Relaxed structures from a DFT study of these cases:
- a Ga vacancy near the interface of amorphous Al2O3 on amorphous InGaZnO4
- a Ga vacancy with added H near the interface of amorphous Al2O3 on amorphous InGaZnO4

They can include metastable forms and reference structures, such as a clean host or a free molecule. Learned potentials proposed many of the starting structures, and made any amorphous part.

A periodic cell (Al52Ga19HIn20O158Zn20, charge +1, net moment 1 μB), relaxed in r2SCAN:
270
Lattice="11 0 0 0 11 0 0 0 25.6374" pbc="T T T"
O 7.59 9.49 0.207
O 0.287 9.923 0.248
Ga 8.298 3.762 0.322
In 2.572 3.946 0.485
Zn 6.981 0.263 0.701
Zn 3.562 0.528 0.662
O 5.696 7.192 0.654
Ga 5.692 5.303 1.08
O 8.953 5.339 1.111
In 3.56 7.501 1.095
O 1.38 7.721 1.142
In 9.416 9.091 1.06
O 5.87 3.225 1.179
In 10.934 6.15 1.171
O 3.837 5.376 1.311
O 3.086 2.198 1.614
O 9.072 2.666 1.617
Zn 10.976 2.899 1.648
O 3.333 9.801 1.568
O 0.4 0.977 1.748
Zn 1.457 9.638 1.873
O 0.907 4.486 2.183
O 5.81 0.283 2.339
O 8.766 10.618 2.444
O 9.623 7.551 2.548
Ga 5.77 2.112 2.576
O 6.358 5.555 2.872
Zn 8.419 5.823 2.978
Ga 10.343 0.303 3.082
O 4.226 7.691 3.114
Ga 2.806 2.016 3.403
Zn 8.796 2.874 3.507
O 0.374 9.735 3.52
In 4.244 9.873 3.468
O 1.017 6.734 3.747
O 7.115 2.068 3.859
O 4.551 2.672 3.881
Zn 4.932 4.684 3.962
Ga 1.305 4.885 3.973
Ga 10.695 7.998 4.003
O 2.86 0.34 4.087
In 7.328 10.899 4.131
O 1.61 3.003 4.342
O 9.288 4.536 4.282
Zn 2.825 7.143 4.34
In 5.968 7.304 4.304
O 5.982 9.366 4.44
O 10.055 1.459 4.485
O 3.159 5.196 4.57
O 7.859 6.87 5.012
Zn 1.581 10.262 5.075
O 2.921 8.874 5.19
O 8.714 10.023 5.449
Ga 5.669 2.393 5.494
O 6.108 4.214 5.521
Zn 0.045 2.921 5.606
O 10.566 8.081 5.806
O 6.452 0.813 5.949
O 0.774 4.859 5.89
In 8.177 4.952 5.977
O 5 6.873 6.156
In 2.722 3.967 6.333
In 9.686 0.515 6.469
O 4.118 2.3 6.611
In 8.564 8.218 6.595
Zn 0.169 6.467 6.724
O 0.692 10.692 6.733
O 9.629 2.611 7.02
In 3.788 8.307 6.994
O 1.402 2.439 7.113
Zn 2.722 0.947 7.323
Zn 5.559 5.433 7.384
O 9.286 6.264 7.41
O 1.646 7.605 7.637
O 3.976 10.377 7.64
In 6.18 10.799 7.724
O 7.302 4.377 7.813
O 6.92 8.795 7.807
O 3.897 4.564 7.943
Ga 0.726 9.232 7.886
O 8.33 0.383 8.115
In 7.998 2.51 8.535
Ga 4.448 2.846 8.519
O 10.009 9.016 8.613
O 5.996 1.803 8.696
In 0.126 3.021 8.698
Zn 8.404 5.479 9.041
O 4.016 8.068 9.114
O 3.19 1.588 9.254
O 5.913 6.104 9.302
O 1.779 9.835 9.314
Zn 2.233 7.171 9.492
O 10.815 1.182 9.646
Ga 3.69 9.873 9.579
O 9.349 3.783 9.656
In 6.254 8.11 9.685
O 1.552 3.896 9.909
O 5.593 10.226 9.9
In 9.285 10.864 9.919
Zn 1.565 0.581 10.063
Ga 9.94 7.871 10.112
O 0.418 6.851 10.324
O 8.28 7.045 10.262
O 4.627 3.546 10.354
Ga 4.723 5.406 10.507
Zn 6.029 1.176 10.575
O 7.998 1.423 10.608
Ga 2.899 2.934 10.83
O 3.03 6.115 10.89
O 9.736 9.351 11.286
In 1.069 5.206 11.505
O 3.292 9.745 11.477
O 2.137 1.472 11.656
In 9.199 2.752 11.687
Zn 7.649 6.213 12.001
O 5.582 5.963 12.102
H 5.489 7.396 12.116
O 5.902 8.371 12.087
O 5.221 1.097 12.282
O 10.957 3.582 12.314
O 2.922 4.201 12.377
O 8.196 4.463 12.406
Zn 4.984 10.174 12.427
O 10.149 1.008 12.809
Ga 2.09 9.386 12.773
Ga 0.939 1.402 12.989
Ga 9.776 8.982 13.086
O 0.611 8.328 13.234
Zn 4.486 4.845 13.307
O 8.369 7.72 13.269
O 0.629 5.633 13.557
Ga 5.973 1.948 13.677
O 7.826 2.135 13.791
Ga 6.763 8.421 13.832
O 1.649 10.809 13.842
O 3.521 8.673 13.905
O 5.907 3.762 14.002
Al 0.095 4.029 14.093
Al 7.785 4.004 14.05
O 6.333 10.171 14.1
O 1.087 2.57 14.336
Al 0.727 7.052 14.507
O 9.574 9.908 14.637
In 9.355 1.042 14.804
O 9.471 3.822 14.86
O 7.512 5.575 14.995
O 4.21 5.756 15.187
O 5.803 7.618 15.294
O 3.377 9.326 15.254
O 5.372 1.42 15.394
O 2.124 6.863 15.517
O 10.328 7.253 15.539
Al 3.832 7.534 15.469
Al 1.992 10.51 15.569
Al 6.26 10.918 15.701
O 3.154 3.46 15.805
Al 5.898 5.699 15.803
Al 8.767 6.463 15.943
O 0.744 4.341 16.007
Al 2.5 5.104 16.004
Al 1.484 2.58 16.075
Al 9.925 8.96 16.125
O 7.9 0.306 16.251
O 2.306 1.037 16.277
O 8.284 8.183 16.35
O 0.602 9.652 16.303
Al 4.664 2.773 16.382
O 10.598 1.907 16.462
Al 9.821 3.575 16.673
O 5.793 4.125 16.739
O 5.636 9.726 16.833
Al 6.637 8.203 16.977
O 8.976 5.175 17.166
O 8.106 2.838 17.251
O 4.005 7.664 17.329
O 6.666 6.374 17.396
Al 7.315 4.377 17.622
O 2.838 10.172 17.62
Al 7.945 1.177 17.791
O 2.548 5.284 17.78
O 4.355 1.971 17.913
Al 4.29 9.32 17.887
O 1.607 2.627 18.024
Al 1.089 9.612 18.028
Al 2.706 1.085 18.12
Al 2.785 6.892 18.392
O 10.229 9.12 18.43
O 10.376 3.541 18.474
O 1.433 7.982 18.542
O 6.532 0.545 18.645
Al 10.949 1.811 18.61
Al 1.211 4.344 18.617
O 9.39 0.828 18.738
O 6.829 8.502 18.741
O 0.961 0.228 18.773
O 0.17 5.78 18.851
Al 9.515 5.072 19.211
Al 7.261 6.779 19.177
O 7.529 4.767 19.336
O 9.003 6.861 19.336
Al 10.748 7.463 19.251
Al 5.171 1.532 19.463
Al 9.522 10.299 19.614
O 4.61 9.343 19.651
Al 6.437 9.977 19.813
O 3.398 0.894 19.855
O 3.504 6.743 19.98
O 1.914 4.271 20.327
O 0.507 1.927 20.404
O 6.038 2.817 20.447
O 5.993 6.396 20.367
O 8.053 10.199 20.511
Al 1.029 0.209 20.686
Al 6.19 4.63 20.805
Al 4.899 7.768 20.791
O 2.127 9.775 20.827
O 5.611 0.366 20.875
O 9.827 4.724 20.933
O 0.174 7.497 20.974
O 10.515 10.342 21.026
Al 3.811 10.497 20.951
Al 2.985 5.48 21.092
Al 1.322 3.017 21.462
O 6.257 8.797 21.463
O 4.414 4.571 21.637
Al 6.637 1.672 21.827
Al 0.094 5.81 21.817
Al 1.711 8.198 21.78
O 3.65 8.265 22.024
Al 7.639 9.64 22.145
O 8.305 2.353 22.245
O 1.859 6.294 22.175
O 7.229 4.866 22.305
Al 8.916 4.213 22.389
O 1.028 0.489 22.495
O 2.718 2.468 22.479
O 0.463 3.983 22.637
Al 10.648 10.256 22.844
O 3.9 10.958 22.755
Al 4.17 3.37 22.92
O 7.015 0.115 23.01
O 9.107 9.092 22.977
O 5.642 2.41 23.125
O 9.809 5.967 23.072
Al 2.488 0.868 23.297
O 0.805 8.881 23.271
O 5.053 6.448 23.572
Al 6.604 5.766 23.713
Al 4.16 7.91 23.658
Al 9.294 7.479 23.766
Al 5.378 10.838 23.753
Al 8.737 1.742 23.874
O 10.034 0.547 24.165
O 9.334 3.564 24.206
O 7.597 7.179 24.197
Al 0.12 3.941 24.335
O 5.372 9.131 24.255
O 4.073 3.476 24.682
O 2.834 8.033 24.774
O 2.154 0.539 24.951
Al 5.732 2.65 25.026
Al 1.055 8.406 25.021
O 6.698 4.614 25.097
O 5.218 0.821 25.232
O 7.527 1.964 25.177
O 0.999 5.164 25.218
O 10.279 7.676 25.227
Al 6.567 8.229 25.212
O 0.598 2.586 25.354
Al 0.457 0.75 25.511

A periodic cell (Al52Ga19HIn20O158Zn20, charge -2), relaxed in r2SCAN:
270
Lattice="11 0 0 0 11 0 0 0 25.6374" pbc="T T T"
O 7.61 9.476 0.236
Ga 8.377 3.738 0.257
O 0.314 9.911 0.263
In 2.598 3.938 0.487
Zn 6.935 0.229 0.707
Zn 3.595 0.509 0.668
O 5.763 7.171 0.758
Ga 5.721 5.268 1.11
O 8.981 5.318 1.125
In 3.6 7.482 1.105
In 9.438 9.08 1.085
O 5.844 3.199 1.199
In 10.952 6.133 1.171
O 1.4 7.702 1.165
O 3.862 5.361 1.325
O 3.074 2.183 1.609
O 9.096 2.656 1.605
Zn 10.998 2.878 1.637
O 3.363 9.778 1.578
O 0.413 0.958 1.751
Zn 1.491 9.622 1.879
O 0.923 4.468 2.181
O 5.79 0.265 2.328
O 8.802 10.581 2.493
Ga 5.81 2.087 2.598
O 9.633 7.531 2.567
O 6.389 5.5 2.913
Zn 8.444 5.787 2.973
Ga 10.377 0.292 3.105
O 4.26 7.657 3.123
Ga 2.821 2 3.402
Zn 8.823 2.853 3.494
O 0.396 9.709 3.515
In 4.284 9.845 3.479
O 1.046 6.719 3.746
O 7.168 2.012 3.846
O 4.571 2.637 3.886
Zn 4.966 4.643 4.013
Ga 1.326 4.866 3.962
Ga 10.715 7.971 4.013
O 2.879 0.315 4.059
In 7.383 10.878 4.181
O 1.613 2.979 4.335
O 9.3 4.513 4.282
In 6.002 7.266 4.319
Zn 2.862 7.109 4.355
O 6.054 9.322 4.386
O 10.077 1.438 4.508
O 3.177 5.161 4.564
Zn 1.621 10.207 5.043
O 7.882 6.863 5.07
O 2.976 8.848 5.163
Ga 5.606 2.34 5.547
Zn 0.023 2.94 5.602
O 6.126 4.131 5.554
O 8.74 10.041 5.552
O 10.592 8.087 5.808
O 6.373 0.745 5.916
O 0.777 4.86 5.856
In 8.203 4.935 5.99
O 4.996 6.814 6.146
In 2.697 3.961 6.338
In 9.743 0.533 6.559
O 4.014 2.251 6.574
Zn 0.221 6.47 6.735
In 8.594 8.218 6.691
O 0.773 10.699 6.705
O 9.578 2.651 6.989
In 3.831 8.288 7.01
O 1.354 2.459 7.118
Zn 2.633 0.866 7.224
Zn 5.551 5.416 7.447
O 9.359 6.23 7.397
O 3.991 10.36 7.496
O 1.697 7.597 7.576
In 6.17 10.767 7.737
O 7.323 4.45 7.831
Ga 0.731 9.193 7.822
O 3.885 4.486 7.949
O 6.928 8.762 7.914
O 8.269 0.418 8.109
In 7.963 2.557 8.509
Ga 4.297 2.727 8.528
O 9.997 8.985 8.5
O 5.96 1.872 8.586
In 0.127 3.026 8.736
Zn 8.486 5.487 9.039
O 4.067 8.232 9.105
O 3.189 1.254 9.174
O 10.755 1.053 9.346
O 5.815 6.081 9.329
O 1.744 9.719 9.307
Ga 3.689 10.076 9.514
Zn 2.225 7.399 9.551
O 9.355 3.772 9.653
In 6.145 8.089 9.825
O 5.582 10.405 9.869
In 9.151 10.93 9.942
Zn 1.449 0.503 9.991
O 1.591 3.762 9.958
Ga 9.961 7.907 10.055
O 8.329 7.017 10.226
O 4.513 3.406 10.336
O 0.389 6.844 10.278
Ga 4.557 5.324 10.425
Zn 5.945 1.352 10.517
O 7.934 1.546 10.585
O 2.984 6.154 10.747
Ga 2.856 2.877 11.073
O 9.573 9.379 11.191
In 1.224 5.229 11.522
O 3.328 9.795 11.45
O 2.005 1.346 11.583
In 9.148 2.813 11.724
O 6.02 8.498 11.923
Zn 8.02 6.365 12.033
H 6.173 4.879 12.129
O 5.503 5.585 12.066
O 5.178 1.192 12.247
Zn 5.119 10.235 12.174
O 10.872 3.695 12.29
O 8.036 4.531 12.39
O 2.802 3.983 12.528
O 10.116 1.004 12.711
Ga 2.181 9.169 12.712
Ga 0.93 1.229 13.003
O 0.452 8.342 12.999
Ga 9.749 9.05 13.011
O 8.371 7.782 13.301
Zn 4.229 4.76 13.448
O 0.775 5.589 13.587
O 2.761 7.702 13.637
Ga 5.946 1.989 13.658
O 7.823 2.185 13.724
Ga 6.652 8.432 13.666
O 1.67 10.664 13.775
O 5.877 3.787 14.028
O 6.382 10.225 14.019
Al 0.132 4.013 14.058
Al 7.75 4.039 14.081
Al 0.985 7.133 14.317
O 0.943 2.425 14.355
O 9.633 10.007 14.565
In 9.394 1.132 14.77
O 9.477 3.827 14.823
O 7.518 5.594 15.009
O 4.14 5.777 15.184
O 5.839 7.647 15.201
O 10.399 7.296 15.293
Al 3.555 7.546 15.264
O 5.394 1.458 15.391
O 3.383 9.376 15.502
Al 1.985 10.455 15.491
Al 6.34 10.968 15.605
O 3.115 3.435 15.808
Al 5.849 5.813 15.774
Al 8.872 6.505 15.823
O 1.964 6.793 15.784
Al 10.01 8.944 15.93
O 0.712 4.255 16.034
Al 1.463 2.507 16.095
Al 2.437 5.088 16.086
O 7.944 0.409 16.2
O 2.281 0.947 16.316
O 8.395 8.2 16.336
Al 4.673 2.822 16.385
O 0.616 9.66 16.36
O 10.57 1.905 16.522
Al 9.884 3.639 16.665
O 5.779 4.205 16.726
O 5.753 9.796 16.767
Al 6.699 8.247 16.916
O 9.055 5.256 17.109
Al 4.098 9.38 17.127
O 8.122 2.936 17.219
O 4.059 7.635 17.24
O 6.696 6.431 17.373
Al 7.345 4.507 17.547
Al 7.987 1.269 17.744
O 4.344 2.011 17.913
O 2.584 5.25 17.859
O 2.899 10.218 17.986
O 1.608 2.61 18.052
Al 1.115 9.626 18.116
Al 2.718 1.07 18.186
Al 2.871 6.927 18.358
O 10.38 3.565 18.498
O 1.468 7.96 18.545
O 6.553 0.656 18.589
Al 10.934 1.826 18.638
O 10.318 9.15 18.616
Al 1.251 4.333 18.685
O 6.922 8.583 18.676
O 0.929 0.263 18.842
O 9.349 0.856 18.796
O 0.213 5.764 18.984
Al 7.311 6.87 19.136
O 7.563 4.832 19.291
Al 9.528 5.09 19.251
Al 10.8 7.484 19.288
O 9.049 6.881 19.353
Al 5.182 1.616 19.46
Al 6.436 10.105 19.614
Al 9.493 10.308 19.671
O 3.459 0.987 19.936
O 4.779 9.387 19.878
O 3.557 6.774 19.978
O 6.033 2.957 20.402
O 1.994 4.239 20.363
O 6.059 6.494 20.352
O 0.503 1.961 20.456
O 7.984 10.077 20.508
Al 0.99 0.234 20.736
Al 6.236 4.748 20.78
O 5.772 0.503 20.888
Al 4.955 7.854 20.859
O 2.114 9.805 20.866
Al 3.811 10.504 20.91
O 9.804 4.711 20.976
O 0.184 7.54 21.02
Al 3.018 5.521 21.077
O 10.442 10.441 21.113
Al 1.364 3.024 21.501
Al 6.628 1.848 21.742
O 4.453 4.652 21.681
Al 0.093 5.826 21.809
Al 1.736 8.193 21.805
O 6.243 8.631 21.913
O 3.617 8.203 22.085
O 1.855 6.274 22.162
Al 7.645 9.572 22.166
O 8.296 2.336 22.28
O 7.245 4.887 22.321
O 1.054 0.492 22.549
O 2.761 2.472 22.517
Al 8.934 4.199 22.457
O 0.482 3.984 22.652
O 3.965 10.946 22.73
Al 4.195 3.417 22.929
Al 10.664 10.234 22.887
O 9.135 9.067 23.001
O 5.673 2.453 23.119
O 9.843 6.009 23.071
O 7.159 0.086 23.151
Al 2.546 0.852 23.302
O 0.835 8.879 23.306
Al 4.196 7.912 23.695
Al 5.426 10.793 23.747
Al 8.487 1.354 23.787
Al 6.631 5.76 23.754
O 5.071 6.438 23.751
Al 9.308 7.475 23.797
O 9.998 0.473 24.179
O 9.343 3.697 24.231
Al 0.12 3.928 24.341
O 7.635 7.144 24.287
O 5.33 9.147 24.417
O 4.098 3.485 24.693
O 2.85 8.005 24.806
O 2.184 0.523 24.958
Al 5.755 2.662 25.037
Al 1.081 8.39 25.043
O 6.716 4.572 25.12
O 5.225 0.827 25.2
O 7.534 1.931 25.186
O 1.027 5.136 25.231
O 0.593 2.557 25.344
O 10.303 7.669 25.258
Al 6.576 8.2 25.261
Al 0.469 0.734 25.501

A periodic cell (Al52Ga19HIn20O158Zn20, charge +4), relaxed in r2SCAN:
270
Lattice="11 0 0 0 11 0 0 0 25.6374" pbc="T T T"
O 7.547 9.497 0.237
Ga 8.313 3.746 0.299
O 0.259 9.928 0.26
In 2.593 3.939 0.524
Zn 6.942 0.274 0.724
Zn 3.549 0.494 0.673
O 5.681 7.196 0.663
In 9.385 9.09 1.025
Ga 5.71 5.308 1.063
In 10.951 6.143 1.14
In 3.57 7.503 1.111
O 5.834 3.248 1.171
O 8.996 5.288 1.16
O 1.387 7.72 1.162
O 3.856 5.362 1.417
O 9.104 2.631 1.589
Zn 10.988 2.926 1.65
O 3.262 9.878 1.732
O 0.448 0.996 1.771
O 3.213 2.151 1.76
Zn 1.398 9.625 1.864
O 0.971 4.487 2.184
O 5.722 0.284 2.391
O 8.72 10.635 2.43
Ga 5.499 2.122 2.519
O 9.611 7.556 2.525
O 6.401 5.595 2.864
Ga 10.293 0.359 3.025
Zn 8.449 5.837 2.976
O 4.294 7.737 3.115
Zn 8.642 2.925 3.4
Ga 2.738 2.031 3.527
O 0.302 9.761 3.503
In 4.223 9.925 3.575
O 6.961 2.169 3.739
O 1.004 6.736 3.763
Zn 4.897 4.779 3.862
O 4.473 2.77 3.979
Ga 1.352 4.902 3.973
Ga 10.663 7.991 3.973
In 7.322 10.993 4.077
Zn 2.839 7.151 4.238
In 6.087 7.394 4.224
O 9.935 1.475 4.442
O 1.502 3.026 4.399
O 9.325 4.443 4.36
O 2.906 0.483 4.541
O 3.165 5.224 4.631
O 5.982 9.46 4.563
O 7.984 6.91 4.949
Zn 1.459 10.135 5.032
O 2.895 8.865 5.128
Ga 5.778 2.534 5.399
Zn 10.743 3.196 5.377
O 6.197 4.338 5.468
O 8.586 10.094 5.565
O 10.609 8.171 5.785
O 6.655 1.046 5.92
O 0.764 4.907 5.936
In 8.222 5.047 6.024
O 5.183 6.922 6.078
In 9.751 0.584 6.418
In 2.674 4.073 6.442
Zn 2.891 0.931 6.628
In 8.622 8.239 6.596
O 4.291 2.566 6.73
Zn 0.26 6.564 6.715
O 0.73 10.742 6.721
In 3.865 8.262 6.867
O 9.706 2.692 7.003
Zn 5.531 5.292 7.109
O 1.693 2.415 7.262
O 4.249 10.419 7.286
O 9.364 6.298 7.41
In 6.478 10.729 7.434
O 1.699 7.683 7.612
Ga 0.767 9.281 7.842
O 7.24 4.531 7.914
O 3.752 5.202 7.887
O 7.008 8.777 7.876
O 8.459 0.441 8.099
In 8.009 2.564 8.508
Ga 4.442 2.345 8.577
In 0.206 3.013 8.636
O 10.085 9.02 8.616
O 6.109 1.597 8.712
O 4.215 8.27 8.95
Zn 8.62 5.488 9.087
Ga 3.958 10.184 9.181
O 3.416 0.98 9.305
O 1.955 9.712 9.313
O 10.909 1.16 9.54
O 9.411 3.752 9.618
Zn 2.361 7.798 9.566
Ga 3.609 5.165 9.724
In 6.212 8.089 9.742
Zn 1.605 0.535 9.915
O 1.663 3.833 9.931
In 9.355 10.922 9.925
O 4.291 3.438 10.068
O 8.047 7.124 10.122
Ga 9.758 7.939 10.087
O 5.321 6.09 10.224
O 5.606 10.134 10.221
Zn 6.186 1.046 10.618
O 8.068 1.457 10.584
O 2.507 6.324 10.63
O 10.422 6.45 10.855
Ga 2.834 2.865 11.141
O 9.739 9.402 11.273
In 0.977 5.192 11.549
O 2.129 1.257 11.669
In 9.175 2.749 11.745
O 5.474 5.924 11.658
O 3.261 9.831 11.936
H 2.976 10.787 11.856
Zn 8.719 6.275 12.006
O 5.204 1.165 12.243
O 5.87 8.104 12.241
O 10.988 3.462 12.319
O 4.885 6.997 12.288
O 2.826 4.171 12.407
O 8.222 4.527 12.387
Zn 5.189 10.177 12.394
O 10.094 0.912 12.793
Ga 0.876 1.321 13.027
Ga 9.874 9.15 13.108
O 8.518 7.813 13.228
O 0.61 8.287 13.33
Ga 2.141 9.312 13.31
Ga 5.97 2.016 13.636
O 0.4 5.608 13.58
O 7.813 2.186 13.706
Zn 4.012 4.348 13.805
O 5.867 3.845 13.911
Ga 6.891 8.293 13.945
Al 7.765 4.072 14.026
O 6.388 10.08 14.028
O 1.532 10.861 14.021
Al 0.062 3.969 14.125
O 1.055 2.518 14.347
Al 0.598 6.982 14.585
O 9.594 9.944 14.71
In 9.324 1.062 14.825
O 9.429 3.744 14.876
O 3.184 9.095 14.862
O 7.519 5.632 14.968
O 5.36 1.416 15.324
O 4.176 5.759 15.267
O 5.758 7.595 15.292
O 2.062 6.774 15.486
Al 3.749 7.524 15.527
Al 6.235 10.891 15.625
O 3.193 3.468 15.689
O 10.279 7.234 15.692
Al 2.102 10.438 15.707
Al 5.89 5.699 15.787
O 0.741 4.291 16.004
Al 1.433 2.514 16.083
Al 2.442 5.079 16.066
Al 8.697 6.479 16.062
O 7.841 0.317 16.22
Al 9.922 8.975 16.207
O 2.379 1.048 16.299
O 8.202 8.239 16.284
O 0.626 9.611 16.339
Al 4.666 2.733 16.389
O 10.589 1.877 16.483
Al 9.776 3.528 16.705
O 5.807 4.098 16.684
O 5.556 9.723 16.758
Al 6.579 8.213 16.968
O 8.933 5.118 17.181
O 8.08 2.788 17.279
O 3.947 7.678 17.339
O 6.68 6.376 17.366
Al 7.286 4.32 17.644
O 2.822 10.142 17.57
Al 7.905 1.125 17.798
O 2.526 5.26 17.816
O 4.359 1.99 17.929
Al 4.281 9.326 17.913
O 1.598 2.623 18.019
Al 2.702 1.101 18.143
Al 1.07 9.59 18.056
Al 2.756 6.877 18.432
O 10.187 9.102 18.399
O 10.354 3.512 18.491
Al 10.925 1.782 18.623
O 1.408 7.967 18.584
O 6.492 0.499 18.651
O 9.367 0.788 18.727
Al 1.18 4.318 18.657
O 6.764 8.499 18.723
O 0.963 0.214 18.778
O 0.14 5.757 18.853
Al 9.482 5.052 19.219
Al 7.225 6.771 19.174
O 7.49 4.758 19.341
O 8.97 6.852 19.296
Al 10.72 7.438 19.255
Al 5.164 1.522 19.486
Al 9.498 10.272 19.62
O 4.58 9.339 19.669
Al 6.41 9.964 19.84
O 3.4 0.878 19.851
O 3.49 6.728 20.003
O 1.897 4.256 20.349
O 0.497 1.911 20.407
O 5.974 6.393 20.377
O 6.025 2.81 20.465
O 8.034 10.167 20.517
Al 1.011 0.196 20.699
Al 6.171 4.626 20.823
Al 4.877 7.757 20.813
O 2.112 9.77 20.837
O 5.602 0.361 20.9
O 9.797 4.728 20.939
O 0.137 7.487 20.981
O 10.5 10.325 21.026
Al 3.795 10.489 20.973
Al 2.966 5.467 21.117
Al 1.303 2.999 21.479
O 6.235 8.793 21.477
O 4.4 4.569 21.666
Al 6.626 1.675 21.843
Al 0.07 5.802 21.824
Al 1.688 8.187 21.782
O 3.626 8.258 22.04
O 1.831 6.291 22.185
Al 7.624 9.634 22.161
O 8.292 2.356 22.266
O 7.216 4.862 22.318
Al 8.907 4.205 22.402
O 1.008 0.482 22.51
O 2.698 2.46 22.503
O 0.434 3.969 22.639
O 3.886 10.954 22.772
Al 4.148 3.364 22.94
Al 10.633 10.248 22.851
O 7.018 0.119 23.03
O 9.097 9.095 22.996
O 5.619 2.398 23.148
O 9.796 5.95 23.093
Al 2.472 0.857 23.31
O 0.795 8.875 23.28
O 5.047 6.462 23.611
Al 6.602 5.776 23.716
Al 4.15 7.924 23.67
Al 9.291 7.473 23.765
Al 5.37 10.851 23.76
Al 8.717 1.723 23.885
O 10.031 0.551 24.192
O 9.345 3.546 24.235
O 7.595 7.187 24.212
Al 0.135 3.936 24.342
O 5.36 9.145 24.264
O 4.06 3.477 24.71
O 2.843 8.074 24.817
O 2.152 0.526 24.974
Al 5.724 2.649 25.032
Al 1.052 8.412 25.021
O 6.72 4.632 25.112
O 7.509 1.968 25.194
O 1.027 5.16 25.22
O 10.281 7.668 25.234
Al 6.548 8.232 25.208
O 5.206 0.817 25.264
O 0.645 2.596 25.381
Al 0.452 0.758 25.511
